Relaxed structures: Si0.28125Ge0.71875/Si0.90625Sn0.09375 on Si(001)

Each layer is strained to the substrate's lattice, and an alloy is one quasirandom cell.

A superlattice of the two layers (Ge33Si60Sn3), relaxed in r2SCAN:
96
Lattice="7.682 0 0 0 7.682 0 0 0 33.8976" pbc="T T T"
Si 3.849 3.842 0.642
Ge 3.843 0.006 0.677
Si 7.679 0.001 0.69
Ge 7.672 3.846 0.654
Si 1.897 0.021 2.079
Ge 1.947 3.823 2.079
Ge 5.733 3.846 2.087
Si 5.785 7.681 2.07
Si 1.92 1.896 3.483
Ge 5.76 1.887 3.503
Ge 1.897 5.79 3.504
Ge 5.785 5.799 3.521
Ge 0.033 1.911 4.931
Ge 3.806 1.902 4.934
Si 0.007 5.772 4.941
Ge 3.835 5.778 4.949
Ge 3.837 3.841 6.386
Ge 0.005 3.871 6.358
Ge 0.032 7.652 6.396
Ge 3.807 7.679 6.422
Ge 1.911 3.854 7.844
Ge 5.772 3.852 7.838
Si 1.918 7.666 7.843
Ge 5.762 7.671 7.838
Ge 1.915 1.886 9.251
Ge 5.766 1.915 9.28
Ge 1.92 5.794 9.306
Ge 5.762 5.766 9.334
Ge 0.008 1.876 10.731
Ge 3.833 1.931 10.729
Si 0.012 5.797 10.733
Si 3.828 5.751 10.732
Ge 0.015 3.863 12.108
Si 3.825 3.868 12.114
Si 0.007 7.654 12.168
Ge 3.835 7.651 12.175
Ge 5.738 3.855 13.519
Si 5.791 7.664 13.543
Si 1.892 0.008 13.574
Ge 1.944 3.827 13.57
Ge 5.762 1.899 14.938
Si 1.919 1.894 14.964
Ge 1.894 5.785 15.009
Ge 5.79 5.778 14.989
Ge 0.015 1.921 16.396
Ge 3.826 1.908 16.395
Ge 3.851 5.766 16.436
Si 7.674 5.755 16.439
Si 3.857 0.003 17.823
Si 3.845 3.831 17.817
Si 7.679 3.851 17.815
Si 7.666 7.665 17.799
Si 1.919 0 19.127
Si 1.924 3.833 19.174
Si 5.759 3.836 19.195
Si 5.764 7.679 19.203
Si 1.928 1.886 20.515
Si 1.922 5.787 20.492
Si 5.757 1.918 20.574
Si 5.759 5.755 20.583
Si 0.029 1.892 21.887
Si 3.814 1.891 21.933
Si 0.051 5.777 21.899
Si 3.789 5.778 21.906
Si 0.143 3.821 23.191
Si 3.695 3.848 23.235
Si 0.031 0.007 23.299
Si 3.817 7.659 23.341
Sn 5.78 3.917 24.634
Si 5.788 7.614 24.638
Si 1.901 0.02 24.746
Si 1.894 3.814 24.734
Si 1.811 5.758 26.059
Si 1.912 1.919 26.188
Si 5.895 5.887 26.162
Sn 5.747 1.816 26.307
Si 0.041 5.793 27.596
Sn 3.824 5.781 27.595
Si 0.139 1.912 27.719
Si 3.683 1.911 27.738
Si 0.026 3.872 29.01
Si 3.814 3.764 29.133
Si 0.058 7.669 29.053
Si 3.787 0.087 29.157
Si 5.781 0.022 30.404
Si 5.791 3.826 30.412
Si 1.889 3.858 30.466
Si 1.901 7.675 30.508
Si 1.892 1.931 31.834
Si 5.791 1.918 31.803
Si 1.915 5.76 31.847
Si 5.763 5.771 31.773
Si 3.849 1.944 33.156
Si 7.674 1.895 33.201
Si 3.853 5.745 33.17
Si 7.667 5.794 33.179
